Relaxed structures: P-3m1 SrMg2Bi2(10-11) on R-3m B(10-11)

2 cells of SrMg2Bi2(10-11) on 4 of B(10-11), with [1-210] along [1-210]; the film is strained by +2.1% and −1.7% in the plane and +0.0% along its normal. The learned potential PET-MAD placed the film on the substrate, for up to three pairs of terminations. DFT then relaxed up to 6 Å on each side of the interface, with the rest of the substrate held and the rest of the film rigid, and the same atoms of each slab alone.

The strained slab of P-3m1 SrMg2Bi2(10-11) alone (24 Bi, 24 Mg and 12 Sr atoms), relaxed in r2SCAN+rVV10:
60
Lattice="4.896 0 0 0 17.6101 0 0 0 33.6" pbc="T T F"
Mg 1.401 5.371 6.944
Mg 3.849 14.177 6.944
Bi 3.849 3.911 7.198
Bi 1.401 12.716 7.198
Sr 1.401 1.55 7.668
Sr 3.849 10.355 7.668
Bi 1.401 8.043 7.787
Bi 3.848 16.848 7.788
Mg 3.849 6.622 8.69
Mg 1.4 15.427 8.69
Mg 3.845 3.552 10.161
Mg 1.397 12.357 10.161
Bi 1.397 2.08 10.974
Bi 3.845 10.885 10.973
Sr 1.396 8.491 11.247
Sr 3.844 17.296 11.247
Bi 3.842 6.137 11.576
Bi 1.394 14.942 11.576
Mg 1.394 4.666 12.349
Mg 3.842 13.471 12.349
Mg 1.397 1.647 13.889
Mg 3.845 10.452 13.889
Bi 3.844 0.176 14.662
Bi 1.396 8.981 14.662
Sr 3.843 6.613 14.959
Sr 1.395 15.418 14.959
Bi 1.394 4.245 15.257
Bi 3.842 13.05 15.257
Mg 3.842 2.774 16.03
Mg 1.394 11.579 16.03
Mg 1.397 8.56 17.57
Mg 3.845 17.365 17.57
Bi 3.844 7.089 18.343
Bi 1.396 15.894 18.343
Sr 1.395 4.721 18.64
Sr 3.843 13.526 18.64
Bi 3.842 2.353 18.938
Bi 1.394 11.158 18.938
Mg 1.394 0.882 19.711
Mg 3.842 9.687 19.711
Mg 3.845 6.668 21.251
Mg 1.397 15.473 21.251
Bi 1.396 5.197 22.024
Bi 3.844 14.002 22.024
Sr 3.843 2.829 22.321
Sr 1.395 11.634 22.321
Bi 1.394 0.439 22.628
Bi 3.842 9.244 22.628
Mg 1.396 7.766 23.456
Mg 3.845 16.572 23.456
Mg 1.403 4.706 24.917
Mg 3.851 13.511 24.917
Bi 3.849 3.292 25.773
Bi 1.401 12.097 25.773
Sr 1.403 0.985 25.96
Sr 3.851 9.79 25.96
Bi 1.403 7.407 26.4
Bi 3.851 16.212 26.4
Mg 3.85 5.95 26.649
Mg 1.402 14.755 26.649
